Relaxed point defects in AgONa3 (Pm-3m)

Each is one defect in a periodic cell, named by the atoms that it adds and removes. Nearby atoms may have rearranged, and its site needn't be the most stable one. Unless it was free, the lattice is the bulk crystal's, which may come from another functional.

Ag in place of one O atom (Ag11Na30O9, charge +3), relaxed in r2SCAN:
50
Lattice="9.1857 -4.5928 0 4.5928 9.1857 0 0 4.5928 9.1857" pbc="T T T"
Na 6.786 6.473 0.026
Ag 4.114 0.171 0.395
Ag 6.229 8.753 1.577
Na 5.002 2.621 1.909
Na 9.206 6.598 1.866
O 6.761 -2.268 2.207
Na 8.943 -2.125 2.199
Na 6.77 0.048 2.239
O 7.091 2.289 2.181
Na 9.278 2.346 2.189
O 11.515 2.385 2.176
Na 2.183 4.767 2.198
Na 7.098 4.513 2.25
Na 11.55 4.62 2.269
Na 4.509 6.601 2.288
O 6.854 6.757 2.316
Ag 2.581 1.72 2.63
Na 8.02 8.151 3.726
Ag 5.023 9.347 4.076
Ag 4.359 4.181 4.408
Ag 9.085 0.1 4.469
Na 11.485 2.301 4.499
Na 7.075 2.446 4.504
Ag 9.159 4.733 4.473
Na 11.481 6.893 4.504
Ag 4.47 1.381 4.583
Na 6.373 6.348 4.609
Na 1.857 2.691 5.035
Na 6.68 0.049 6.679
Na 9.113 2.407 6.705
Na 11.409 4.642 6.695
O 2.202 6.924 6.748
O 6.825 6.898 6.729
O 6.803 2.296 6.818
Na 9.109 6.828 6.773
Na 4.508 6.941 6.848
O 11.385 6.963 6.795
Na 6.824 9.214 6.753
Na 6.791 4.585 6.899
Na 4.44 11.488 6.973
Na 2.241 4.674 7.087
O 6.728 11.578 7.125
Na 4.47 2.48 7.194
Na 2.133 7.033 8.941
Na 7.006 6.856 9.03
Ag 4.341 9.124 9.039
Ag 9.187 9.083 8.992
Na 6.853 2.378 9.096
Ag 9.17 4.593 9.129
Na 11.361 6.904 9.08

Ag in place of one O atom (Ag11Na30O9, charge +2, atomic moments summing to 0.4 μB), loosely relaxed in r2SCAN:
50
Lattice="9.1857 -4.5928 0 4.5928 9.1857 0 0 4.5928 9.1857" pbc="T T T"
Na 6.804 6.532 0.036
Ag 4.09 0.156 0.419
Ag 5.982 8.871 1.378
Na 4.985 2.585 1.91
Na 9.203 6.598 1.911
Na 8.954 -2.148 2.184
Na 6.759 0.043 2.244
O 7.093 2.296 2.175
Na 9.283 2.346 2.195
O 11.512 2.362 2.2
Na 11.605 4.607 2.249
Na 2.188 4.744 2.227
O 11.362 6.909 2.222
Na 7.085 4.527 2.253
Na 4.523 6.617 2.29
O 6.836 6.779 2.306
Ag 2.553 1.667 2.597
Na 7.878 8.234 3.6
Ag 5.014 9.375 4.092
Ag 4.388 4.134 4.4
Ag 9.073 0.09 4.484
Na 7.064 2.423 4.521
Ag 9.175 4.706 4.492
Na 2.313 6.873 4.508
Na 11.482 6.929 4.509
Ag 4.492 1.264 4.562
Na 6.393 6.347 4.615
Na 1.893 2.68 5.008
Na 6.693 0.063 6.683
Na 9.133 2.392 6.733
Na 11.441 4.639 6.696
O 6.822 6.895 6.748
Na 9.113 6.887 6.73
Na 6.812 9.219 6.739
O 2.217 6.918 6.753
O 11.397 6.955 6.806
O 6.849 2.32 6.859
Na 6.829 4.589 6.937
Na 4.511 6.898 6.886
Na 4.461 11.506 6.998
Na 2.172 4.664 7.146
O 6.76 11.563 7.105
Na 4.503 2.494 7.158
Na 2.123 7.027 8.947
Na 7.007 6.862 9.037
Ag 9.201 9.097 8.997
Na 6.889 2.35 9.122
Ag 9.188 4.618 9.126
Na 11.389 6.923 9.091
Ag 4.351 9.132 9.051

O in place of one Na atom (Ag10Na29O11, charge +1), loosely relaxed in r2SCAN:
50
Lattice="9.1857 -4.5928 0 4.5928 9.1857 0 0 4.5928 9.1857" pbc="T T T"
Ag 8.995 -0.016 0.034
Na 2.172 2.393 0.009
Na 6.929 2.506 0.015
Ag 4.497 4.618 0.033
Na 6.495 7.119 0.039
O 4.682 9.063 0.961
Na 9.143 -2.574 1.946
Na 11.697 4.6 1.954
O 6.83 -2.218 2.086
Na 2.186 4.644 2.247
Na 9.13 6.898 2.21
Na 4.52 7.097 2.188
Na 6.586 9.217 2.243
Na 6.907 0.062 2.256
O 2.245 2.347 2.284
O 6.808 2.326 2.303
O 11.377 2.318 2.301
Na 9.121 2.439 2.276
Na 6.812 4.659 2.272
O 6.888 6.93 2.297
Na 4.511 2.41 2.38
Ag 4.487 0.033 4.491
Ag 9.113 4.685 4.54
Na 11.419 6.898 4.52
Na 2.161 2.325 4.579
Na 6.771 2.404 4.61
Na 11.39 2.427 4.573
Ag 4.545 4.721 4.598
Na 6.83 6.965 4.587
Ag 4.477 9.245 4.578
Ag 8.987 0.144 5.289
Na 2.359 4.696 6.759
O 11.376 6.95 6.842
Na 4.527 7.119 6.829
Na 11.061 9.222 6.849
Na 4.485 11.342 6.83
O 2.195 2.424 6.927
Na 4.447 2.365 6.905
Na 9.112 2.674 6.871
Na 6.779 4.715 6.914
Na 11.395 4.674 6.897
Na 9.08 6.906 6.893
O 2.253 6.961 6.929
O 6.781 6.969 6.923
O 6.74 2.421 6.995
Na 6.854 9.281 6.957
Ag 8.972 0.153 8.136
Ag 6.787 2.393 9.125
Na 11.386 6.895 9.168
Ag 9.167 9.414 9.179

O in place of one Na atom (Ag10Na29O11, charge +3), relaxed in r2SCAN:
50
Lattice="9.1857 -4.5928 0 4.5928 9.1857 0 0 4.5928 9.1857" pbc="T T T"
Ag 4.602 9.24 1.043
O 6.494 -1.96 2.189
O 11.466 2.291 2.172
O 2.541 2.427 2.226
O 6.976 2.41 2.222
Na 2.454 4.673 2.247
Na 8.949 6.905 2.236
O 6.756 7.011 2.219
Ag 9.683 -2.15 2.339
Na 2.598 0.082 2.312
Na 6.889 0.207 2.309
Na 9.196 2.299 2.276
Na 4.744 2.433 2.251
Na 11.086 4.47 2.304
Na 6.91 4.675 2.251
O 12.277 6.331 2.262
Na 4.552 6.701 2.326
Ag 4.556 9.293 3.954
Ag 9.257 -0.128 4.364
Na 11.497 2.296 4.524
Na 11.505 6.945 4.49
Na 6.841 6.979 4.549
Ag 4.65 0.067 4.557
Na 2.49 2.372 4.591
Na 6.936 2.389 4.565
Ag 4.647 4.633 4.601
Ag 9.166 4.684 4.593
Na 9.236 2.305 6.719
Na 11.567 4.638 6.729
Na 9.222 7.008 6.736
Na 4.632 11.478 6.724
Na 6.898 0.044 6.774
Na 2.393 4.643 6.816
Na 6.876 4.653 6.824
O 2.302 6.944 6.847
Na 4.631 6.935 6.828
O 11.529 6.93 6.806
Na 6.955 9.243 6.835
Na 4.643 2.332 6.897
O 6.989 2.344 6.906
O 2.309 2.354 6.854
O 6.939 6.943 6.851
Ag 4.64 4.634 9.133
Na 2.493 6.924 9.106
Na 11.542 6.936 9.081
Na 6.87 7.041 9.124
Ag 9.213 9.212 9.105
Ag 4.61 9.273 9.06
Na 6.848 11.523 9.125
Na 6.88 2.279 9.158

O in place of one Na atom (Ag10Na29O11, charge -1), loosely relaxed in r2SCAN:
50
Lattice="9.1857 -4.5928 0 4.5928 9.1857 0 0 4.5928 9.1857" pbc="T T T"
Ag 4.548 0.008 0.024
Ag 9.208 0.184 0.015
Na 11.561 2.39 0.009
Ag 9.242 4.633 0.044
Na 1.841 2.157 0.129
Na 6.924 2.34 0.057
Ag 4.564 4.617 0.069
Na 7.316 -2.396 0.16
Na 7.071 6.669 0.177
O 8.979 -4.06 0.405
Na 11.933 4.81 2.086
Na 6.361 9.348 2.12
Na 4.568 6.871 2.244
Na 7.083 -0.032 2.304
Na 4.67 2.203 2.29
O 2.487 2.331 2.304
Na 9.243 2.428 2.338
O 11.515 2.385 2.293
Na 2.217 4.581 2.276
O 11.225 6.97 2.341
O 6.954 2.296 2.358
Na 6.888 4.593 2.415
O 6.797 6.93 2.386
Na 9.056 7.056 2.397
Na 2.166 2.335 4.502
Na 11.454 2.446 4.587
Ag 4.636 4.547 4.557
Ag 9.14 4.649 4.64
Na 11.424 6.907 4.552
Ag 9.239 0.047 4.683
Ag 4.476 0.153 4.736
Na 6.954 2.269 4.672
Na 6.809 6.963 4.666
Ag 4.559 9.094 4.663
Na 2.593 4.748 6.65
Na 4.41 11.219 6.649
O 11.409 6.926 6.887
O 2.263 6.955 6.927
Na 9.134 7.002 6.904
Na 6.97 0.029 7.006
Na 9.187 2.177 7.009
O 6.93 2.316 6.979
Na 4.682 2.356 7.041
Na 6.91 4.625 6.99
Na 11.317 4.617 6.98
O 6.838 6.957 6.956
Na 6.82 9.25 7.002
Na 4.545 6.974 7.057
O 6.576 11.745 7.148
Ag 0.773 3.859 8.387

O in place of one Na atom (Ag10Na29O11, charge -3), loosely relaxed in r2SCAN:
50
Lattice="9.1857 -4.5928 0 4.5928 9.1857 0 0 4.5928 9.1857" pbc="T T T"
O 9.184 -2.283 0.026
Ag 9.218 -0.082 0.043
Ag 4.594 -0.011 0.03
Na 7.04 2.22 0.029
Na 11.477 2.29 0.03
Ag 4.644 4.538 0.049
Ag 9.133 4.656 0.034
Na 6.736 6.956 0.031
Ag 9.155 -4.487 0.063
Na 6.973 -2.303 0.101
Na 2.214 2.305 0.127
Na 9.24 2.256 2.22
Na 4.545 6.924 2.229
Na 7.118 -0.12 2.296
Na 4.777 2.189 2.301
Na 2.218 4.528 2.31
Na 6.892 4.578 2.323
Na 11.569 4.67 2.296
Na 9.007 6.967 2.306
Na 6.698 9.292 2.348
O 2.633 2.305 2.409
O 6.989 2.257 2.354
O 11.484 2.306 2.38
O 6.796 6.905 2.366
O 11.153 6.887 2.391
Na 2.238 2.292 4.597
Na 6.952 2.268 4.621
Ag 4.597 4.582 4.601
Ag 9.195 4.595 4.609
Na 2.312 6.892 4.633
Na 6.833 6.903 4.638
Na 11.525 6.888 4.586
Ag 9.209 0.023 4.679
Ag 4.561 9.183 4.689
Ag 9.17 9.166 4.654
O 2.292 2.305 6.884
Na 4.568 2.286 6.941
O 6.81 2.287 6.86
Na 6.908 4.572 6.942
O 2.37 6.897 6.878
O 6.884 6.89 6.904
O 11.494 6.886 6.857
Na 6.902 9.19 6.949
Na 9.184 2.313 6.994
Na 2.269 4.613 6.96
Na 11.482 4.594 6.968
Na 9.197 6.827 7.007
Na 4.613 6.883 6.985
Na 11.48 9.189 6.952
Na 4.588 11.55 7.046

O in place of one Na atom (Ag10Na29O11, charge +4, atomic moments summing to 0.7 μB), loosely relaxed in r2SCAN:
50
Lattice="9.1857 -4.5928 0 4.5928 9.1857 0 0 4.5928 9.1857" pbc="T T T"
Na 2.762 0.163 1.894
O 6.472 -1.767 1.985
O 12.115 6.386 2.006
Na 4.463 6.522 2.048
O 11.424 2.177 2.08
Na 6.983 0.331 2.197
O 2.408 2.346 2.158
Na 4.68 2.516 2.187
O 6.936 2.514 2.172
Na 8.926 6.915 2.167
Na 9.182 2.437 2.256
Na 11.483 4.349 2.308
Na 2.205 4.571 2.256
Na 6.865 4.726 2.252
O 6.629 7.207 2.318
Ag 9.539 -2.42 2.392
Ag 5.386 8.649 3.58
Na 11.107 7.11 4.246
Ag 9.156 -0.351 4.416
Ag 4.506 0.092 4.438
Na 2.364 6.794 4.448
Na 6.876 2.407 4.477
Ag 4.66 4.636 4.505
Ag 9.25 4.652 4.459
Na 2.426 2.335 4.572
Na 7.044 6.715 4.605
Ag 4.095 10.419 5.061
Na 9.237 2.196 6.525
O 11.739 6.836 6.545
Na 6.872 0.023 6.553
Na 11.453 4.542 6.691
Na 2.549 4.651 6.732
Na 4.655 6.969 6.693
Na 9.23 7.006 6.693
Na 6.874 9.243 6.749
Na 4.67 2.292 6.823
O 7.002 2.295 6.774
Na 6.935 4.595 6.786
O 2.297 6.899 6.762
O 6.972 6.895 6.842
O 2.352 2.388 6.882
Na 4.749 11.839 7.216
Ag 4.561 9.245 8.944
Na 6.927 2.219 9.017
Ag 4.755 4.633 9.003
Na 11.416 6.832 8.994
Na 2.416 6.964 9.013
Na 6.868 7.119 9.078
Ag 9.266 9.189 9.082
Na 7.009 11.484 9.127

O in place of one Na atom (Ag10Na29O11, charge +2, atomic moments summing to 0.6 μB), loosely relaxed in r2SCAN:
50
Lattice="9.1857 -4.5928 0 4.5928 9.1857 0 0 4.5928 9.1857" pbc="T T T"
Ag 9.236 -4.308 0.316
O 6.525 -1.875 2.203
O 11.462 2.219 2.203
O 2.492 2.362 2.238
O 6.969 2.44 2.236
O 12.23 6.324 2.203
O 6.793 6.961 2.241
Ag 9.636 -2.283 2.274
Na 2.438 0.021 2.298
Na 6.908 0.258 2.316
Na 9.205 2.344 2.303
Na 4.714 2.388 2.263
Na 11.256 4.397 2.313
Na 2.456 4.616 2.251
Na 6.865 4.691 2.267
Na 4.562 6.911 2.29
Na 8.984 6.878 2.259
Ag 9.265 -0.189 4.319
Ag 4.637 9.343 4.356
Ag 4.648 0.059 4.539
Na 2.333 6.861 4.548
Na 11.548 6.913 4.489
Na 2.461 2.321 4.604
Na 6.926 2.401 4.576
Ag 4.622 4.628 4.583
Ag 9.208 4.67 4.573
Na 6.835 6.974 4.561
Na 11.601 4.64 6.7
Na 9.223 7.021 6.735
Na 6.926 0.04 6.812
Na 9.231 2.276 6.767
Na 6.861 4.649 6.819
O 11.512 6.931 6.819
Na 4.629 6.957 6.8
Na 6.892 9.238 6.811
Na 4.635 11.512 6.792
O 2.328 2.35 6.871
Na 4.636 2.323 6.898
O 6.976 2.353 6.905
Na 2.372 4.632 6.884
O 2.298 6.937 6.852
O 6.949 6.925 6.873
Na 2.482 6.931 9.102
Na 11.567 6.95 9.098
Na 6.85 7.07 9.135
Ag 9.219 9.215 9.144
Ag 4.589 9.263 9.106
Na 6.845 11.531 9.136
Na 6.86 2.291 9.167
Ag 4.643 4.645 9.163

O in place of one Na atom (Ag10Na29O11, charge -2, atomic moments summing to 0.5 μB), loosely relaxed in r2SCAN:
50
Lattice="9.1857 -4.5928 0 4.5928 9.1857 0 0 4.5928 9.1857" pbc="T T T"
O 9.181 -2.287 0.025
Ag 4.594 -0.009 0.033
Na 7.009 2.224 0.03
Na 11.481 2.294 0.031
Ag 4.612 4.548 0.047
Ag 9.168 4.648 0.042
Na 6.774 6.944 0.031
Ag 9.155 -4.445 0.079
Na 6.938 -2.293 0.098
Ag 9.221 -0.131 0.073
Na 2.236 2.3 0.123
Na 7.065 -0.115 2.328
Na 4.775 2.189 2.332
O 6.997 2.256 2.337
Na 9.241 2.284 2.283
O 11.485 2.299 2.346
Na 2.252 4.523 2.338
Na 6.894 4.585 2.326
Na 11.554 4.668 2.335
Na 4.543 6.91 2.278
O 6.787 6.917 2.346
Na 9.009 6.959 2.339
Na 6.713 9.294 2.348
O 2.629 2.303 2.4
O 11.158 6.88 2.386
Na 2.238 2.293 4.596
Na 6.944 2.276 4.62
Ag 4.6 4.579 4.599
Ag 9.19 4.599 4.618
Na 2.317 6.897 4.62
Na 6.839 6.9 4.636
Na 11.526 6.889 4.588
Ag 9.167 9.169 4.646
Ag 9.211 0.022 4.673
Ag 4.573 9.184 4.676
Na 4.559 2.295 6.917
O 6.81 2.291 6.867
Na 2.293 4.617 6.937
Na 6.899 4.574 6.915
Na 11.494 4.583 6.94
Na 9.201 6.849 6.95
O 2.368 6.898 6.878
O 6.901 6.883 6.919
O 11.492 6.885 6.891
Na 6.904 9.185 6.945
Na 11.452 9.193 6.937
O 6.872 11.494 6.902
Na 9.183 2.303 6.972
Na 4.619 6.869 6.953
Na 4.588 11.531 6.994

O in place of one Ag atom (Ag9Na30O11, charge +1), loosely relaxed in r2SCAN:
50
Lattice="9.1857 -4.5928 0 4.5928 9.1857 0 0 4.5928 9.1857" pbc="T T T"
Na 6.757 -2.489 0.007
Ag 9.262 -0.087 0.001
Ag 4.614 0 0.011
Na 6.951 1.995 0.004
Na 2.457 2.342 0
Na 11.269 2.515 0.003
O 10.272 4.629 0.003
Na 11.319 4.589 2.098
Na 9.258 6.811 2.248
O 6.981 -2.312 2.313
Na 6.972 -0.053 2.323
O 6.985 2.248 2.312
O 2.377 2.3 2.256
Na 4.698 2.288 2.332
Na 9.267 2.296 2.293
O 11.591 2.284 2.266
Na 2.33 4.609 2.307
Na 4.661 6.831 2.343
O 6.944 6.918 2.27
Na 9.251 -2.255 2.357
Na 2.449 0.016 2.41
Na 6.924 4.569 2.551
Ag 4.619 9.181 4.512
Ag 4.688 -0.007 4.588
Ag 9.265 0.026 4.647
Na 6.979 2.193 4.629
Na 2.371 2.361 4.575
Ag 4.673 4.576 4.615
Ag 9.243 4.576 4.606
Na 2.36 6.942 4.569
Na 6.979 6.877 4.589
Na 11.53 6.873 4.603
Na 6.914 9.197 6.624
Na 9.25 2.343 6.842
Na 2.45 4.643 6.773
Na 4.69 6.915 6.838
Na 4.653 11.449 6.793
Na 4.672 2.231 6.942
O 6.986 2.278 6.903
O 2.348 2.364 6.901
Na 6.963 4.547 6.851
Na 11.532 4.61 6.915
O 2.374 6.913 6.922
O 6.979 6.864 6.889
Na 9.261 6.89 6.901
O 11.581 6.871 6.913
Na 11.336 9.175 7.103
Ag 5.42 9.138 9.171
Ag 8.229 9.132 9.181
Na 6.944 11.69 9.181

O in place of one Ag atom (Ag9Na30O11, charge -1), relaxed in r2SCAN:
50
Lattice="9.1857 -4.5928 0 4.5928 9.1857 0 0 4.5928 9.1857" pbc="T T T"
Ag 4.595 -0.034 0.008
Ag 9.199 0.018 0.001
Na 2.29 2.268 0.001
Na 6.869 2.316 -0.001
O 12.956 4.448 0.007
Ag 4.566 4.573 0.006
Na 6.899 6.89 0
Na 11.664 4.576 2.011
Na 4.538 7.126 2.02
Na 9.156 -2.432 2.186
Na 6.916 -0.034 2.252
O 2.26 2.274 2.282
Na 4.568 2.269 2.318
O 6.864 2.279 2.296
Na 9.177 2.331 2.293
O 11.445 2.272 2.311
Na 2.282 4.6 2.28
Na 6.822 4.602 2.302
Na 9.188 6.838 2.296
O 6.849 6.907 2.269
O 11.47 6.885 2.304
Na 6.899 9.179 2.309
Ag 9.205 0.006 4.583
Na 2.224 2.296 4.605
Na 6.898 2.255 4.606
Na 11.468 2.329 4.577
Ag 4.566 4.594 4.579
Ag 9.169 4.58 4.586
Na 6.846 6.87 4.577
Na 11.507 6.872 4.592
Ag 4.566 9.178 4.612
Ag 9.178 9.173 4.612
Na 4.593 2.27 6.897
O 6.877 2.282 6.887
Na 2.299 4.597 6.877
Na 6.911 4.562 6.915
Na 11.454 4.592 6.932
O 2.275 6.874 6.907
Na 4.576 6.868 6.891
O 6.867 6.884 6.889
Na 9.18 6.912 6.884
O 11.45 6.855 6.863
Na 6.814 9.208 6.894
O 6.846 11.514 6.915
Na 9.166 2.176 6.969
Na 11.663 9.154 7.18
Na 4.538 11.734 7.165
Na 7.148 1.938 9.182
Na 11.593 7.134 9.181
Ag 9.089 9.186 9.175

One Ag vacancy (Ag19Na60O20, charge +1), relaxed in r2SCAN:
99
Lattice="4.5928 9.1857 9.1857 9.1857 -4.5928 9.1857 4.5928 9.1857 -9.1857" pbc="T T T"
Na 6.894 6.886 -4.597
Ag 4.591 9.183 -4.62
Na 6.894 11.49 -4.592
Na 2.301 4.598 -2.306
Na 6.892 4.594 -2.306
Na 4.593 6.89 -2.304
O 6.89 6.889 -2.304
Na 9.181 6.891 -2.305
Na 6.888 9.186 -2.304
O 6.891 11.482 -2.301
Na 9.185 11.484 -2.307
Na 6.886 13.774 -2.306
Na 6.889 2.296 0
Na 2.377 2.375 0.002
Ag 4.608 4.603 0.001
Ag 9.201 4.59 -0.002
Na 6.893 6.892 -0.001
Na 11.403 6.972 0.002
Ag 4.592 9.185 -0.001
Ag 9.175 9.2 0.001
Na 6.885 11.486 0.001
Ag 9.182 13.798 -0.003
O 2.274 2.271 2.276
Na 4.597 2.296 2.298
O 6.89 2.295 2.299
Na 9.181 2.295 2.293
O 11.505 2.321 2.273
Na 2.299 4.597 2.307
Na 6.891 4.592 2.304
Na 4.594 6.89 2.301
O 6.89 6.887 2.301
Na 9.181 6.892 2.305
O 11.508 6.864 2.273
Na 6.888 9.185 2.303
Na 11.483 9.189 2.3
O 6.891 11.481 2.303
Na 9.185 11.485 2.306
O 11.483 11.481 2.294
Na 11.484 13.773 2.295
O 11.457 16.097 2.269
Na 2.365 -0.004 2.369
Na 11.408 4.593 2.364
Na 13.782 6.956 2.373
Na 9.183 15.995 2.359
Ag 4.61 -0.001 4.604
Ag 9.185 0.018 4.582
Na 6.891 2.293 4.593
Na 11.482 2.292 4.589
Ag 4.595 4.575 4.581
Ag 9.17 4.591 4.602
Na 6.901 6.884 4.592
Na 11.471 6.892 4.593
Ag 4.594 9.187 4.62
Ag 9.203 9.187 4.582
Ag 13.776 9.203 4.604
Na 6.89 11.488 4.596
Na 11.482 11.484 4.591
Ag 9.186 13.761 4.603
Ag 13.763 13.778 4.582
Na 9.188 -2.217 6.826
Na 4.589 6.819 6.814
Na 6.96 9.184 6.819
Na 16.009 13.781 6.817
O 6.915 -2.319 6.917
Na 6.888 0.005 6.89
O 6.889 2.297 6.89
Na 9.187 2.293 6.88
O 11.481 2.297 6.882
Na 6.889 4.589 6.885
Na 11.483 4.593 6.882
O 6.863 6.913 6.913
Na 9.19 6.887 6.88
O 11.481 6.89 6.884
Na 13.778 6.888 6.884
Na 11.48 9.186 6.88
O 6.866 11.457 6.913
Na 9.19 11.483 6.892
O 11.482 11.483 6.885
Na 13.774 11.483 6.887
O 16.098 11.507 6.909
Ag 9.189 -0.019 9.188
Na 6.889 2.296 9.185
Na 11.486 2.293 9.185
Ag 9.197 4.578 9.184
Na 6.968 6.807 9.184
Na 11.478 6.886 9.186
Ag 9.171 9.188 9.186
Ag 13.762 9.175 9.184
Na 15.993 11.403 9.184
Na 9.187 2.294 11.492
O 11.481 2.295 11.486
Na 11.483 4.592 11.489
Na 9.191 6.887 11.491
O 11.482 6.889 11.489
Na 13.778 6.888 11.489
Na 11.479 9.184 11.491
Na 16.071 9.18 11.491
Na 11.478 2.287 13.777
Na 11.477 6.891 13.782
